Relaxed structures: amorphous Mg51Si28Al21 oxide

A learned potential made each cell by melting and quenching, and set its density. DFT then relaxed only the atoms.

A cell of the glass (Al8Mg17O47Si9), relaxed in r2SCAN:
81
Lattice="9.9106 0 0 0 9.9106 0 0 0 9.9106" pbc="T T T"
O 1.458 9.438 0.141
O 7.226 5.871 0.223
O 7.141 8.295 0.316
O 4.141 5.128 0.367
Mg 3.452 9.054 0.397
Mg 7.65 0.255 0.541
O 3.248 2.628 0.526
Mg 1.589 1.654 0.728
Mg 7.103 3.919 0.694
Mg 4.816 1.454 1.003
Si 6.949 7.029 1.326
O 9.442 0.946 1.424
Mg 9.736 6.019 1.835
O 6.525 1.037 1.908
Si 4.689 5.408 1.875
O 5.406 6.913 1.888
O 3.394 0.247 1.956
Mg 0.725 9.221 2.007
O 8.366 3.47 2.242
O 1.27 7.326 2.174
O 5.831 4.345 2.267
Si 9.372 2.226 2.468
O 0.999 2.751 2.517
O 8.101 6.948 2.472
O 3.418 5.351 2.863
Al 2.358 6.666 3.426
Al 6.936 0.822 3.589
Al 3.019 9.691 3.593
Mg 7.032 3.877 3.727
O 1.278 0.082 3.804
O 8.761 1.441 3.861
Mg 2.133 3.755 3.932
O 3.354 8.006 4.008
Mg 7.783 7.516 4.332
O 6.756 9.177 4.263
O 6.135 2.204 4.425
O 1.459 5.558 4.471
O 4.09 0.609 4.66
Al 0.276 0.978 4.943
Mg 5.135 8.221 5.004
O 8.266 4.634 5.067
Si 4.734 1.959 5.233
O 3.674 3.193 5.206
O 6.302 6.605 5.222
O 0.851 2.627 5.412
O 9.368 7.528 5.459
Al 9.493 3.78 5.957
Al 7.079 5.416 6.229
Mg 1.257 6.413 6.233
O 9.794 0.094 6.413
Mg 4.201 4.688 6.501
O 6.004 4.126 6.621
O 3.297 6.42 6.694
O 5.171 1.459 6.793
Si 9.32 8.446 6.773
O 4.406 8.798 6.936
O 8.535 2.72 7
O 0.54 4.684 7.184
Mg 1.944 2.76 7.273
O 2.709 0.888 7.375
Si 4.213 0.381 7.632
O 0.754 7.95 7.631
Mg 6.497 2.612 7.739
O 8.056 5.862 7.66
O 8.03 8.459 7.719
Si 4.114 7.34 7.753
Mg 1.152 0.023 8.124
O 3.391 3.805 8.064
O 5.577 6.798 8.077
Si 8.97 2.302 8.521
Al 9.372 5.133 8.575
Al 7.194 7.162 8.637
O 0.628 1.904 8.688
O 7.764 1.336 8.907
O 3.245 7.614 9.075
O 4.611 0.3 9.193
O 8.739 3.68 9.371
O 5.603 3.08 9.513
Si 4.061 3.686 9.522
Mg 1.357 7.457 9.496
O 0.181 6.023 9.852

A cell of the glass (Al6Mg17O46Si10), relaxed in r2SCAN:
79
Lattice="9.8706 0 0 0 9.8706 0 0 0 9.8706" pbc="T T T"
O 0.795 2.892 0.022
O 8.07 3.312 0.191
O 4.596 0.886 0.441
O 1.333 7.353 0.351
Mg 5.097 7.697 0.409
Si 9.24 2.263 0.6
O 8.503 6.282 0.665
Mg 0.813 9.203 1.014
O 5.52 4.36 1.238
Si 7.82 7.643 1.167
O 1.837 4.939 1.304
Mg 7.471 4.805 1.48
Si 1.828 6.548 1.687
Mg 4.807 1.959 1.993
O 8.86 8.558 1.991
O 6.497 7.161 2.052
O 9.355 1.814 2.152
O 3.329 6.983 2.191
Mg 4.344 5.256 2.852
O 0.771 6.577 2.938
O 1.292 9.136 2.892
O 6.6 1.689 3.105
O 8.33 4.15 3.059
O 4.465 0.311 3.153
O 4.077 3.319 3.216
Al 8.148 2.47 3.342
Al 9.703 7.99 3.519
Mg 3.145 8.792 3.491
Mg 0.127 4.954 3.83
Mg 0.55 0.817 3.857
Al 6.682 7.35 3.901
Si 5.804 0.515 4.001
O 6.713 9.068 4.131
O 2.03 4.412 4.343
O 8.339 6.879 4.308
O 2.161 1.707 4.358
Si 3.001 3.117 4.402
O 5.211 6.364 4.351
O 8.924 1.916 4.845
O 9.787 9.008 4.991
O 3.753 8.436 5.326
O 5.673 1.077 5.529
O 9.713 4.695 5.733
Si 4.489 7.03 5.755
O 3.599 3.092 5.948
Al 9.438 3.057 6.195
Mg 7.527 0.987 6.262
Mg 2.44 1.348 6.286
Mg 8.541 6.172 6.257
Mg 1.985 4.615 6.428
O 3.38 6.133 6.558
O 5.772 7.512 6.612
Si 0.083 8.842 6.609
O 1.033 2.6 7.014
Mg 5.012 9.318 6.999
O 1.322 9.746 7.046
Mg 5.061 2.281 7.181
O 8.004 2.719 7.157
O 0.097 7.321 7.151
O 8.61 9.523 7.284
O 3.684 0.978 7.765
O 6.355 0.679 7.937
O 8.173 5.372 8
Mg 0.893 1.234 8.422
Al 7.517 3.853 8.381
Mg 2.949 6.858 8.395
O 5.731 3.765 8.482
O 1.545 5.143 8.538
Al 7.661 9.837 8.77
Mg 9.69 6.27 8.881
O 3.957 8.58 8.916
Si 3.561 0.289 9.272
O 4.425 6.011 9.448
O 9.058 0.872 9.597
O 3.397 3.561 9.604
Si 4.797 4.46 9.644
O 2.011 0.377 9.775
Si 1.884 4.134 9.761
O 7.14 8.504 9.82

A cell of the glass (Al8Mg17O47Si9), relaxed in r2SCAN:
81
Lattice="9.9106 0 0 0 9.9106 0 0 0 9.9106" pbc="T T T"
Mg 2.074 1.632 0.018
O 7.181 4.968 0.136
O 0.305 7.253 0.296
O 8.038 2.32 0.522
O 4.474 7.861 0.479
Si 6.146 8.067 0.46
O 9.356 9.58 0.586
O 6.429 9.708 0.751
Si 9.389 3.319 0.88
O 3.771 4.684 0.896
Mg 4.91 1.211 0.973
Al 8.001 0.577 1.113
O 0.628 2.263 1.287
O 6.768 7.26 1.715
O 3.097 1.76 1.807
Al 0.564 8.405 1.779
Mg 3.701 6.363 1.868
Mg 6.908 5.29 2.036
O 9.099 4.363 2.119
O 2.044 7.358 2.407
O 5.729 2.269 2.499
Mg 3.962 3.566 2.535
Mg 0.537 5.89 2.64
Al 1.538 1.545 2.701
O 1.069 9.78 2.814
O 8.01 0.796 2.851
O 9.378 7.631 2.866
O 2.323 4.569 3.219
O 5.034 5.324 3.172
Mg 7.609 7.643 3.533
Si 6.765 1.615 3.559
O 7.364 5.655 4.022
Al 2.314 8.077 4.05
O 0.959 2.267 4.211
O 5.674 7.666 4.241
O 3.612 9.241 4.163
Mg 9.521 9.383 4.239
O 6.025 0.426 4.415
Mg 8.804 4.152 4.376
Si 5.798 5.997 4.468
O 7.314 2.765 4.569
Si 2.08 5.147 4.717
O 0.444 5.507 4.693
Si 5.059 9.092 4.807
O 2.927 6.567 4.87
O 1.062 8.401 5.199
O 8.189 8.251 5.279
O 9.172 0.849 5.665
Si 0.447 1.92 5.73
O 2.621 4.379 6.029
O 5.51 5.73 6.008
Mg 9.582 7.084 6.03
O 9.684 3.327 6.298
Mg 6.767 2.346 6.404
O 5.009 9.109 6.435
O 1.669 1.346 6.657
O 4.811 1.877 6.724
Mg 3.632 6.091 6.817
Mg 1.702 9.19 6.814
Mg 8.212 9.446 6.781
Mg 3.067 2.725 6.923
Si 5.259 0.485 7.441
O 8.708 5.877 7.501
O 6.863 0.682 7.583
O 9.817 8.677 7.627
Al 9.058 4.179 7.697
O 2.896 7.764 7.723
O 7.362 3.579 7.78
Mg 6.449 5.762 7.808
O 4.587 5.046 8.303
O 4.424 0.183 8.813
O 2.855 3.047 8.852
O 6.823 7.516 8.997
Al 3.435 8.625 9.116
O 9.708 3.982 9.345
Al 0.368 8.732 9.251
Si 4.07 3.984 9.395
Al 6.908 3.365 9.461
Mg 8.542 6.417 9.48
O 1.942 9.527 9.58
O 5.276 2.84 9.71

A cell of the glass (Al6Mg17O46Si10), relaxed in r2SCAN:
79
Lattice="9.8706 0 0 0 9.8706 0 0 0 9.8706" pbc="T T T"
O 6.7 0.877 0.244
Mg 3.014 0.297 0.337
O 5.139 2.932 0.271
Mg 0.557 2.298 0.393
Si 6.655 2.467 0.626
O 1.148 6.506 0.605
Si 0.738 8.076 0.736
O 0.015 4.161 0.798
Al 5.76 9.107 0.758
O 3.758 4.967 1.415
O 2.028 8.849 1.399
O 7.127 6.397 1.554
Mg 3.763 3.021 1.699
O 4.618 7.902 1.673
O 9.342 8.251 1.702
Mg 1.738 5.11 1.939
O 3.846 1.077 1.982
O 0.001 1.354 2.1
O 7.258 2.664 2.099
O 1.921 3.127 2.322
Mg 5.144 6.091 2.259
O 6.753 9.195 2.295
Al 7.863 7.82 2.441
Al 3.195 8.266 2.632
Mg 8.019 0.861 2.778
Mg 8.834 4.178 2.768
Si 0.965 2.113 3.183
O 0.331 5.552 3.435
O 2.423 6.979 3.529
Si 3.597 1.009 3.608
O 7.256 4.53 3.886
O 3.935 9.306 3.92
O 1.996 1.106 3.951
O 9.844 2.94 4.148
O 5.476 6.439 4.211
O 7.822 7.914 4.164
O 4.417 2.262 4.266
Mg 5.76 8.487 4.277
Mg 6.403 2.748 4.383
Si 1.258 6.355 4.47
O 7.308 1.028 4.625
Si 6.477 5.415 4.987
O 0.43 7.36 5.487
O 1.937 5.275 5.572
Al 8.54 7.532 5.671
Mg 0.429 3.617 5.945
O 5.791 4.227 5.91
Al 7.175 0.143 6.12
Mg 3.935 3.402 6.149
O 7.517 6.132 6.085
O 5.706 9.066 6.205
O 1.905 2.653 6.634
O 8.52 8.937 6.758
O 8.663 3.497 7.047
Si 2.338 5.706 7.184
Mg 1.084 8.5 7.234
O 2.388 0.05 7.34
O 2.691 7.276 7.26
O 4.169 1.939 7.418
Mg 4.077 8.76 7.352
O 7.145 1.306 7.464
O 3.556 4.774 7.639
Mg 7.253 4.894 7.639
Si 2.575 1.629 7.67
O 0.961 5.303 7.941
Si 8.265 2.343 8.08
Mg 5.458 1.211 8.542
O 9.338 1.429 8.821
Mg 8.467 9.437 8.805
O 5.976 5.749 9.042
O 8.451 6.055 9.014
O 0.378 8.61 9.121
O 7.443 3.218 9.228
O 2.253 1.853 9.294
O 4.572 9.48 9.265
Mg 4.401 4.703 9.394
Al 0.146 5.422 9.474
O 7.009 8.21 9.584
Si 7.124 6.6 9.773

A cell of the glass (Al8Mg17O47Si9), relaxed in r2SCAN:
81
Lattice="9.9106 0 0 0 9.9106 0 0 0 9.9106" pbc="T T T"
O 3.393 4.989 0.091
Mg 0.423 8.523 0.228
Si 3.114 6.622 0.335
Al 4.801 1.707 0.387
Si 7.404 3.426 0.376
Mg 6.206 6.44 0.517
Mg 7.54 0.436 0.706
O 1.226 3.039 0.713
O 1.686 7.033 0.891
O 4.42 7.191 1.06
O 8.292 2.304 1.156
O 6.922 4.705 1.239
O 1.626 9.867 1.192
Al 2.73 3.787 1.306
O 8.786 9.031 1.448
O 5.688 0.632 1.524
O 4.013 2.594 1.745
O 6.76 7.442 2.161
Mg 9.875 2.716 2.383
Si 8.273 7.935 2.487
Mg 5.025 8.423 2.48
O 2.063 4.73 2.607
O 9.107 6.568 2.572
Mg 1.16 6.59 2.721
Si 1.884 9.898 2.757
Al 4.953 1.399 2.987
Mg 7.524 5.356 3.037
O 3.539 0.135 3.072
O 1.217 1.349 3.415
O 8.608 3.796 3.646
O 1.387 8.564 3.552
O 5.805 2.583 4.031
O 4.149 7.44 4.065
O 8.304 8.509 4.053
O 5.81 9.687 4.088
Al 2.075 4.677 4.347
O 8.024 1.114 4.641
Al 7.515 2.765 4.568
O 3.802 4.718 4.701
O 0.975 5.996 4.664
O 6.181 5.847 4.825
Si 7.3 9.612 4.774
Si 4.59 6.149 4.903
Mg 3.962 9.308 4.872
O 1.234 3.383 5.139
Mg 0.253 7.863 5.054
Al 1.585 1.689 5.163
O 3.336 1.546 5.537
Mg 4.686 3.094 5.589
Mg 9.638 4.56 5.629
O 0.575 0.529 6.063
O 7.798 3.652 6.131
O 7.21 9.038 6.309
O 3.962 6.458 6.46
O 8.789 6.598 6.47
Mg 6.951 5.474 6.623
O 3.546 9.012 6.748
O 1.351 7.513 6.898
O 5.835 1.53 7.06
O 5.497 4.073 7.164
Si 2.976 7.59 7.165
Mg 3.915 0.936 7.347
Al 7.005 0.346 7.547
Si 0.078 1.003 7.549
O 8.381 1.437 7.618
Al 6.911 2.976 7.634
O 0.638 5.055 7.603
Si 0.114 6.552 7.581
O 1.001 2.261 7.959
Mg 7.632 7.755 8.113
Mg 4.579 5.416 8.181
O 6.321 6.36 8.444
O 3.245 7.13 8.683
O 0.397 9.862 8.721
Mg 0.26 3.73 8.935
O 8.125 3.846 8.871
O 9.406 7.232 8.89
O 6.985 9.373 9.007
O 3.6 1.286 9.171
O 6.157 2.599 9.555
Mg 1.708 1.277 9.663

A cell of the glass (Al6Mg18O47Si10), relaxed in r2SCAN:
81
Lattice="9.9437 0 0 0 9.9437 0 0 0 9.9437" pbc="T T T"
O 1.251 5.481 0.182
O 4.706 8.883 0.323
Si 8.912 7.765 0.534
O 0.492 8.39 0.479
Mg 0.403 3.745 0.646
O 7.946 9.146 0.599
O 2.093 2.573 0.712
Si 5.631 5.054 0.936
Mg 1.457 0.565 1.031
Si 8.055 0.828 1.051
O 4.067 4.75 1.139
O 9.552 1.23 1.398
O 5.795 6.661 1.368
Mg 5.414 0.422 1.509
Al 3.441 3.175 1.611
Mg 1.283 6.832 1.576
Si 4.682 7.878 1.586
O 4.863 2.205 1.796
O 8.733 6.836 1.8
O 6.579 4.254 2.007
O 3.241 7.265 2.085
O 7.221 1.247 2.413
O 9.754 3.794 2.492
O 2.092 0.096 2.832
O 5.067 8.878 2.804
Mg 7.239 6.018 2.927
Al 6.225 2.75 3.013
Mg 9.067 2.11 3.329
O 3.081 3.613 3.285
Mg 3.332 5.609 3.317
O 1.282 5.889 3.336
Si 0.066 4.883 3.661
Mg 3.341 8.563 3.78
O 5.443 5.686 3.987
O 8.596 5.524 4.212
Si 1.549 0.418 4.333
O 5.101 2.244 4.417
O 7.51 3.034 4.385
O 9.909 0.746 4.526
Si 3.573 2.754 4.573
O 2.452 1.655 4.916
O 0.252 3.952 5.035
O 3.454 6.85 5.037
O 1.967 9.045 5.153
Si 5.034 6.491 5.309
O 5.911 7.863 5.38
Al 8.421 4.201 5.562
O 3.465 3.828 5.787
Mg 6.532 2.016 5.914
Mg 9.123 9.735 6.081
O 7.121 0.12 6.317
Mg 1.935 7.454 6.276
Mg 1.589 3.986 6.429
Si 5.913 8.961 6.585
O 8.37 2.728 6.78
O 5.224 5.738 6.758
O 8.151 5.461 6.867
O 0.004 8.108 6.891
O 4.516 9.637 6.899
Al 4.508 4.176 7.207
O 1.025 5.691 7.233
O 5.648 2.911 7.431
O 1.049 2.522 7.529
Al 9.411 6.521 7.469
Si 9.463 2.234 7.907
O 6.454 8.207 7.931
O 9.301 0.574 8.022
Mg 6.745 6.272 8.072
O 3.129 4.304 8.29
O 2.562 7.473 8.255
Mg 0.925 9.006 8.532
Mg 3.739 9.035 8.586
Mg 7.503 9.725 8.572
Al 2.143 5.771 8.678
Mg 2.503 2.234 8.762
Mg 7.033 3.138 8.837
O 8.625 7.035 9.028
O 2.29 0.321 9.132
O 9.046 3.088 9.224
O 6.2 4.878 9.383
O 7.047 1.321 9.786
